Relaxed structures: P4/nmm ZrSiS(001) on P4/mmm MnPt(001)

5 cells of ZrSiS(001) on 4 of MnPt(001), with [2-10] along [110]; the film is strained by +0.9% and +0.9% in the plane and −0.4% along its normal. The learned potential PET-MAD placed the film on the substrate, for up to three pairs of terminations. DFT then relaxed up to 6 Å on each side of the interface, with the rest of the substrate held and the rest of the film rigid, and the same atoms of each slab alone.

The interface (32 Mn, 32 Pt, 20 S, 20 Si and 20 Zr atoms), relaxed in r2SCAN+rVV10:
124
Lattice="7.9918 0 0 0 7.9918 0 0 0 43.2" pbc="T T F"
Pt 1.998 0 7.14
Pt 5.994 0 7.14
Pt 0 1.998 7.14
Pt 3.996 1.998 7.14
Pt 1.998 3.996 7.14
Pt 5.994 3.996 7.14
Pt 0 5.994 7.14
Pt 3.996 5.994 7.14
Mn 0 0 8.965
Mn 3.996 0 8.965
Mn 1.998 1.998 8.965
Mn 5.994 1.998 8.965
Mn 0 3.996 8.965
Mn 3.996 3.996 8.965
Mn 1.998 5.994 8.965
Mn 5.994 5.994 8.965
Pt 1.998 0 10.789
Pt 5.994 0 10.789
Pt 0 1.998 10.789
Pt 3.996 1.998 10.789
Pt 1.998 3.996 10.789
Pt 5.994 3.996 10.789
Pt 0 5.994 10.789
Pt 3.996 5.994 10.789
Mn 0 0 12.614
Mn 3.996 0 12.614
Mn 1.998 1.998 12.614
Mn 5.994 1.998 12.614
Mn 0 3.996 12.614
Mn 3.996 3.996 12.614
Mn 1.998 5.994 12.614
Mn 5.994 5.994 12.614
Pt 1.998 0 14.438
Pt 5.994 0 14.438
Pt 0 1.998 14.438
Pt 3.996 1.998 14.438
Pt 1.998 3.996 14.438
Pt 5.994 3.996 14.438
Pt 0 5.994 14.438
Pt 3.996 5.994 14.438
Mn 0.004 0.003 16.256
Mn 3.99 0.007 16.262
Mn 2.005 2.004 16.262
Mn 5.987 1.992 16.262
Mn 4.002 3.989 16.262
Mn 7.987 3.993 16.256
Mn 2.001 5.989 16.256
Mn 5.991 5.998 16.256
Pt 0 1.998 18.108
Pt 3.996 1.998 18.14
Pt 1.993 3.998 18.119
Pt 5.995 4.001 18.118
Pt 0 5.994 18.096
Pt 3.996 5.994 18.109
Pt 1.996 7.986 18.119
Pt 6 7.99 18.119
Mn 1.986 1.924 19.9
Mn 6.006 2.072 19.899
Mn 0.056 4.006 19.906
Mn 3.922 4.007 19.9
Mn 6.005 5.937 19.908
Mn 1.987 6.05 19.908
Mn 4.07 7.981 19.899
Mn 7.936 7.981 19.908
S 0.006 6 21.921
S 6.425 1.214 22.058
S 1.576 2.793 22.057
S 4.79 4.428 22.056
S 3.211 7.571 22.058
Zr 0.81 0.415 23.024
Zr 4.001 2.003 23.027
Zr 7.191 3.591 23.024
Zr 2.413 5.194 23.024
Zr 5.589 6.804 23.024
Si 4.799 0.408 25.167
Si 2.405 1.205 25.167
Si 0.005 2.003 25.166
Si 5.596 2.802 25.167
Si 3.203 3.599 25.167
Si 0.802 4.403 25.156
Si 6.4 5.202 25.156
Si 4.001 5.999 25.166
Si 1.601 6.796 25.156
Si 7.199 7.596 25.156
Zr 6.398 1.204 27.344
Zr 1.603 2.803 27.344
Zr 4.8 4.401 27.344
Zr 0.005 5.999 27.344
Zr 3.201 7.598 27.344
S 0.803 0.404 28.218
S 4 2.003 28.218
S 7.197 3.601 28.218
S 2.402 5.2 28.218
S 5.599 6.798 28.218
S 6.398 1.204 30.189
S 1.603 2.803 30.189
S 4.799 4.401 30.189
S 0.004 6 30.189
S 3.201 7.598 30.189
Zr 0.804 0.404 31.064
Zr 4 2.002 31.064
Zr 7.197 3.601 31.064
Zr 2.402 5.199 31.064
Zr 5.599 6.797 31.064
Si 4.8 0.405 33.218
Si 2.4 1.205 33.217
Si 0.005 2.004 33.218
Si 5.597 2.804 33.217
Si 3.201 3.602 33.218
Si 0.802 4.402 33.217
Si 6.398 5.2 33.218
Si 3.999 6 33.217
Si 1.603 6.799 33.218
Si 7.195 7.599 33.217
Zr 6.399 1.208 35.372
Zr 1.604 2.806 35.372
Zr 4.801 4.405 35.372
Zr 0.006 6.003 35.372
Zr 3.203 7.601 35.372
S 0.803 0.408 36.311
S 4 2.006 36.311
S 7.197 3.605 36.311
S 2.402 5.203 36.311
S 5.598 6.801 36.311

The strained slab of P4/nmm ZrSiS(001) alone (20 S, 20 Si and 20 Zr atoms), relaxed in r2SCAN+rVV10:
60
Lattice="7.9918 0 0 0 7.9918 0 0 0 28" pbc="T T F"
S 6.398 1.202 6.844
S 1.603 2.8 6.844
S 4.799 4.399 6.844
S 0.004 5.997 6.844
S 3.201 7.596 6.844
Zr 0.803 0.403 7.815
Zr 4 2.001 7.815
Zr 7.197 3.6 7.815
Zr 2.402 5.198 7.815
Zr 5.599 6.796 7.815
Si 4.799 0.403 9.969
Si 2.402 1.202 9.969
Si 0.004 2.001 9.969
Si 5.599 2.8 9.969
Si 3.201 3.6 9.969
Si 0.804 4.399 9.969
Si 6.398 5.198 9.969
Si 4 5.997 9.969
Si 1.603 6.796 9.969
Si 7.197 7.595 9.969
Zr 6.398 1.201 12.146
Zr 1.603 2.8 12.146
Zr 4.8 4.398 12.146
Zr 0.005 5.997 12.146
Zr 3.201 7.595 12.146
S 0.803 0.402 13.02
S 4 2 13.02
S 7.197 3.598 13.02
S 2.402 5.197 13.02
S 5.598 6.795 13.02
S 6.398 1.202 14.992
S 1.602 2.8 14.992
S 4.799 4.398 14.992
S 0.004 5.997 14.992
S 3.201 7.595 14.992
Zr 0.804 0.401 15.866
Zr 4 1.999 15.866
Zr 7.197 3.598 15.866
Zr 2.402 5.196 15.866
Zr 5.599 6.795 15.866
Si 4.8 0.402 18.02
Si 2.4 1.202 18.019
Si 0.005 2.001 18.02
Si 5.597 2.801 18.019
Si 3.201 3.599 18.02
Si 0.802 4.399 18.019
Si 6.398 5.197 18.02
Si 3.998 5.997 18.019
Si 1.603 6.796 18.02
Si 7.195 7.596 18.019
Zr 6.399 1.205 20.174
Zr 1.604 2.804 20.174
Zr 4.801 4.402 20.174
Zr 0.006 6 20.174
Zr 3.203 7.599 20.174
S 0.803 0.405 21.113
S 4 2.003 21.113
S 7.197 3.602 21.113
S 2.402 5.2 21.113
S 5.598 6.799 21.113

The interface (32 Mn, 32 Pt, 20 S, 20 Si and 20 Zr atoms), relaxed in r2SCAN+rVV10:
124
Lattice="7.9918 0 0 0 7.9918 0 0 0 43.2" pbc="T T F"
Mn 0 0 7.047
Mn 3.996 0 7.047
Mn 1.998 1.998 7.047
Mn 5.994 1.998 7.047
Mn 0 3.996 7.047
Mn 3.996 3.996 7.047
Mn 1.998 5.994 7.047
Mn 5.994 5.994 7.047
Pt 1.998 0 8.872
Pt 5.994 0 8.872
Pt 0 1.998 8.872
Pt 3.996 1.998 8.872
Pt 1.998 3.996 8.872
Pt 5.994 3.996 8.872
Pt 0 5.994 8.872
Pt 3.996 5.994 8.872
Mn 0 0 10.696
Mn 3.996 0 10.696
Mn 1.998 1.998 10.696
Mn 5.994 1.998 10.696
Mn 0 3.996 10.696
Mn 3.996 3.996 10.696
Mn 1.998 5.994 10.696
Mn 5.994 5.994 10.696
Pt 1.998 0 12.52
Pt 5.994 0 12.52
Pt 0 1.998 12.52
Pt 3.996 1.998 12.52
Pt 1.998 3.996 12.52
Pt 5.994 3.996 12.52
Pt 0 5.994 12.52
Pt 3.996 5.994 12.52
Mn 0 0 14.345
Mn 3.996 0 14.345
Mn 1.998 1.998 14.345
Mn 5.994 1.998 14.345
Mn 0 3.996 14.345
Mn 3.996 3.996 14.345
Mn 1.998 5.994 14.345
Mn 5.994 5.994 14.345
Pt 5.993 -0.001 16.141
Pt 1.996 3.997 16.141
Pt 4 1.999 16.157
Pt 7.988 2.002 16.157
Pt 5.994 3.995 16.179
Pt 3.995 5.988 16.158
Pt 7.986 5.992 16.159
Pt 1.996 7.99 16.165
Mn 7.971 0.012 18.017
Mn 2.003 2.011 18.007
Mn 6.001 1.958 18.03
Mn 0.035 4.004 18.029
Mn 3.959 3.986 18.025
Mn 1.982 5.978 18.02
Mn 5.983 6.027 18.026
Mn 4.004 7.982 18.01
Pt 1.994 0 19.682
Pt 5.981 3.99 19.688
Pt 3.97 2.008 19.765
Pt 7.976 1.987 19.776
Pt 1.996 3.989 19.833
Pt 0.01 5.973 19.783
Pt 4.008 6.019 19.771
Pt 5.991 7.988 19.831
S 3.45 4.777 21.826
S 6.714 6.337 21.839
S 5.029 1.538 21.867
S 0.252 3.091 21.884
S 1.867 7.932 21.978
Zr 5.857 3.936 22.721
Zr 1.06 5.524 22.748
Zr 4.268 7.125 22.748
Zr 7.448 0.744 22.754
Zr 2.668 2.345 22.753
Si 3.464 0.738 24.924
Si 1.063 1.541 24.928
Si 6.655 2.335 24.909
Si 4.258 3.136 24.907
Si 1.863 3.933 24.919
Si 7.457 4.734 24.906
Si 5.059 5.534 24.903
Si 2.662 6.327 24.921
Si 0.258 7.131 24.924
Si 5.857 7.928 24.919
Zr 5.059 1.536 27.099
Zr 0.264 3.135 27.099
Zr 3.46 4.733 27.099
Zr 6.657 6.332 27.099
Zr 1.862 7.93 27.099
S 7.456 0.737 27.973
S 2.661 2.335 27.973
S 5.857 3.933 27.973
S 1.062 5.532 27.973
S 4.259 7.13 27.973
S 5.058 1.536 29.944
S 0.263 3.135 29.944
S 3.46 4.733 29.944
S 6.656 6.332 29.944
S 1.861 7.93 29.944
Zr 7.456 0.736 30.819
Zr 2.661 2.334 30.819
Zr 5.858 3.933 30.819
Zr 1.062 5.531 30.819
Zr 4.259 7.13 30.819
Si 3.46 0.737 32.973
Si 1.06 1.537 32.972
Si 6.657 2.336 32.973
Si 4.257 3.136 32.972
Si 1.862 3.934 32.973
Si 7.454 4.734 32.972
Si 5.059 5.532 32.973
Si 2.659 6.332 32.972
Si 0.263 7.131 32.973
Si 5.856 7.931 32.972
Zr 5.06 1.54 35.127
Zr 0.265 3.139 35.127
Zr 3.461 4.737 35.127
Zr 6.658 6.335 35.127
Zr 1.863 7.934 35.127
S 7.455 0.74 36.066
S 2.66 2.338 36.066
S 5.857 3.937 36.066
S 1.062 5.535 36.066
S 4.259 7.134 36.066
